Relaxed structures: CaPt3Al2

In CaPt3Al2, a fraction x of the Pt atoms was replaced by Pd. Every composition used one cell of 12 atoms with 6 of these sites, and the atoms and the lattice relaxed.

CaPt3Al2 (P6/mmm), relaxed in r2SCAN (our DFT code):
{"group": "P6/mmm", "cell": {"a": 5.594, "c": 3.9}, "sites": [["Al", "2c", "1/3", "2/3", 0], ["Ca", "1a", 0, 0, 0], ["Pt", "3g", 0, 0.5, 0.5]]}

CaPt3Al2 (P6/mmm), relaxed in PBEsol (our DFT code):
{"group": "P6/mmm", "cell": {"a": 5.551, "c": 3.914}, "sites": [["Al", "2c", "1/3", "2/3", 0], ["Ca", "1a", 0, 0, 0], ["Pt", "3g", 0, 0.5, 0.5]]}

CaPt3Al2 (P6/mmm), relaxed in LDA (VASP):
{"group": "P6/mmm", "cell": {"a": 5.517, "c": 3.891}, "sites": [["Al", "2c", "1/3", "2/3", 0], ["Ca", "1a", 0, 0, 0], ["Pt", "3g", 0, 0.5, 0.5]]}

CaPt3Al2 (P6/mmm), relaxed in vdW-DF2 (VASP):
{"group": "P6/mmm", "cell": {"a": 5.811, "c": 3.962}, "sites": [["Al", "2c", "1/3", "2/3", 0], ["Ca", "1a", 0, 0, 0], ["Pt", "3g", 0, 0.5, 0.5]]}

CaPt3Al2 (P6/mmm), relaxed in HSEsol (our DFT code):
{"group": "P6/mmm", "cell": {"a": 5.555, "c": 3.873}, "sites": [["Al", "2c", "1/3", "2/3", 0], ["Ca", "1a", 0, 0, 0], ["Pt", "3g", 0, 0.5, 0.5]]}

CaPt3Al2 (P6/mmm), relaxed in HSE06 (our DFT code):
{"group": "P6/mmm", "cell": {"a": 5.605, "c": 3.888}, "sites": [["Al", "2c", "1/3", "2/3", 0], ["Ca", "1a", 0, 0, 0], ["Pt", "3g", 0, 0.5, 0.5]]}

Ca2PdPt5Al4 (Cmmm), relaxed in LDA (VASP):
{"group": "Cmmm", "cell": {"a": 5.523, "b": 9.552, "c": 7.77}, "sites": [["Al", "8n", 0, 0.333, 0.2506], ["Ca", "4k", 0, 0, 0.2467], ["Pd", "2c", 0, 0.5, 0.5], ["Pt", "2b", 0, 0.5, 0], ["Pt", "4e", 0.25, 0.25, 0], ["Pt", "4f", 0.25, 0.25, 0.5]]}

Ca2PdPt5Al4 (Cmmm), relaxed in HSEsol (our DFT code):
{"group": "Cmmm", "cell": {"a": 5.56, "b": 9.631, "c": 7.74}, "sites": [["Al", "8n", 0, 0.3327, 0.2497], ["Ca", "4k", 0, 0, 0.254], ["Pd", "2b", 0, 0.5, 0], ["Pt", "2c", 0, 0.5, 0.5], ["Pt", "4e", 0.25, 0.25, 0], ["Pt", "4f", 0.25, 0.25, 0.5]]}

Ca2Pd3Pt3Al4 (Cmmm), unstable to distortion according to a learned potential, relaxed in PBEsol (our DFT code):
{"group": "Cmmm", "cell": {"a": 5.563, "b": 9.64, "c": 7.797}, "sites": [["Al", "8n", 0, 0.3335, 0.2503], ["Ca", "4k", 0, 0, 0.2461], ["Pd", "2b", 0, 0.5, 0], ["Pd", "4f", 0.25, 0.25, 0.5], ["Pt", "2c", 0, 0.5, 0.5], ["Pt", "4e", 0.25, 0.25, 0]]}

Ca2Pd3Pt3Al4 (Cmmm), unstable to distortion according to a learned potential, relaxed in LDA (VASP):
{"group": "Cmmm", "cell": {"a": 5.522, "b": 9.566, "c": 7.745}, "sites": [["Al", "8n", 0, 0.3335, 0.2505], ["Ca", "4k", 0, 0, 0.2461], ["Pd", "2b", 0, 0.5, 0], ["Pd", "4f", 0.25, 0.25, 0.5], ["Pt", "2c", 0, 0.5, 0.5], ["Pt", "4e", 0.25, 0.25, 0]]}

Ca2Pd3Pt3Al4 (Cmmm), unstable to distortion according to a learned potential, relaxed in vdW-DF2 (VASP):
{"group": "Cmmm", "cell": {"a": 5.803, "b": 10.061, "c": 7.937}, "sites": [["Al", "8n", 0, 0.3335, 0.2502], ["Ca", "4k", 0, 0, 0.2464], ["Pd", "2b", 0, 0.5, 0], ["Pd", "4f", 0.25, 0.25, 0.5], ["Pt", "2c", 0, 0.5, 0.5], ["Pt", "4e", 0.25, 0.25, 0]]}

Ca2Pd3Pt3Al4 (Cmmm), unstable to distortion according to a learned potential, relaxed in HSEsol (our DFT code):
{"group": "Cmmm", "cell": {"a": 5.565, "b": 9.647, "c": 7.733}, "sites": [["Al", "8n", 0, 0.3336, 0.2502], ["Ca", "4k", 0, 0, 0.2457], ["Pd", "2b", 0, 0.5, 0], ["Pd", "4f", 0.25, 0.25, 0.5], ["Pt", "2c", 0, 0.5, 0.5], ["Pt", "4e", 0.25, 0.25, 0]]}

Ca2Pd3Pt3Al4 (Cmmm), unstable to distortion according to a learned potential, relaxed in HSE06 (our DFT code):
{"group": "Cmmm", "cell": {"a": 5.615, "b": 9.736, "c": 7.775}, "sites": [["Al", "8n", 0, 0.3337, 0.2501], ["Ca", "4k", 0, 0, 0.2456], ["Pd", "2b", 0, 0.5, 0], ["Pd", "4f", 0.25, 0.25, 0.5], ["Pt", "2c", 0, 0.5, 0.5], ["Pt", "4e", 0.25, 0.25, 0]]}

Ca2Pd5PtAl4 (Cmmm), unstable to distortion according to a learned potential, relaxed in PBEsol (our DFT code):
{"group": "Cmmm", "cell": {"a": 5.556, "b": 9.644, "c": 7.808}, "sites": [["Al", "8n", 0, 0.3341, 0.2497], ["Ca", "4k", 0, 0, 0.254], ["Pd", "2b", 0, 0.5, 0], ["Pd", "4e", 0.25, 0.25, 0], ["Pd", "4f", 0.25, 0.25, 0.5], ["Pt", "2c", 0, 0.5, 0.5]]}

Ca2Pd5PtAl4 (Cmmm), unstable to distortion according to a learned potential, relaxed in LDA (VASP):
{"group": "Cmmm", "cell": {"a": 5.505, "b": 9.568, "c": 7.751}, "sites": [["Al", "8n", 0, 0.3338, 0.2495], ["Ca", "4k", 0, 0, 0.254], ["Pd", "2b", 0, 0.5, 0], ["Pd", "4e", 0.25, 0.25, 0], ["Pd", "4f", 0.25, 0.25, 0.5], ["Pt", "2c", 0, 0.5, 0.5]]}

Ca2Pd5PtAl4 (Cmmm), unstable to distortion according to a learned potential, relaxed in HSEsol (our DFT code):
{"group": "Cmmm", "cell": {"a": 5.565, "b": 9.654, "c": 7.747}, "sites": [["Al", "8n", 0, 0.3343, 0.2498], ["Ca", "4k", 0, 0, 0.2544], ["Pd", "2b", 0, 0.5, 0], ["Pd", "4e", 0.25, 0.25, 0], ["Pd", "4f", 0.25, 0.25, 0.5], ["Pt", "2c", 0, 0.5, 0.5]]}

CaPd3Al2 (P6/mmm), relaxed in r2SCAN (our DFT code):
{"group": "P6/mmm", "cell": {"a": 5.602, "c": 3.912}, "sites": [["Al", "2c", "1/3", "2/3", 0], ["Ca", "1a", 0, 0, 0], ["Pd", "3g", 0, 0.5, 0.5]]}

CaPd3Al2 (P6/mmm), relaxed in PBEsol (our DFT code):
{"group": "P6/mmm", "cell": {"a": 5.562, "c": 3.906}, "sites": [["Al", "2c", "1/3", "2/3", 0], ["Ca", "1a", 0, 0, 0], ["Pd", "3g", 0, 0.5, 0.5]]}

CaPd3Al2 (P6/mmm), relaxed in LDA (VASP):
{"group": "P6/mmm", "cell": {"a": 5.512, "c": 3.876}, "sites": [["Al", "2c", "1/3", "2/3", 0], ["Ca", "1a", 0, 0, 0], ["Pd", "3g", 0, 0.5, 0.5]]}

CaPd3Al2 (P6/mmm), relaxed in vdW-DF2 (VASP):
{"group": "P6/mmm", "cell": {"a": 5.793, "c": 3.99}, "sites": [["Al", "2c", "1/3", "2/3", 0], ["Ca", "1a", 0, 0, 0], ["Pd", "3g", 0, 0.5, 0.5]]}

CaPd3Al2 (P6/mmm), relaxed in HSEsol (our DFT code):
{"group": "P6/mmm", "cell": {"a": 5.57, "c": 3.876}, "sites": [["Al", "2c", "1/3", "2/3", 0], ["Ca", "1a", 0, 0, 0], ["Pd", "3g", 0, 0.5, 0.5]]}

CaPd3Al2 (P6/mmm), relaxed in HSE06 (our DFT code):
{"group": "P6/mmm", "cell": {"a": 5.626, "c": 3.9}, "sites": [["Al", "2c", "1/3", "2/3", 0], ["Ca", "1a", 0, 0, 0], ["Pd", "3g", 0, 0.5, 0.5]]}
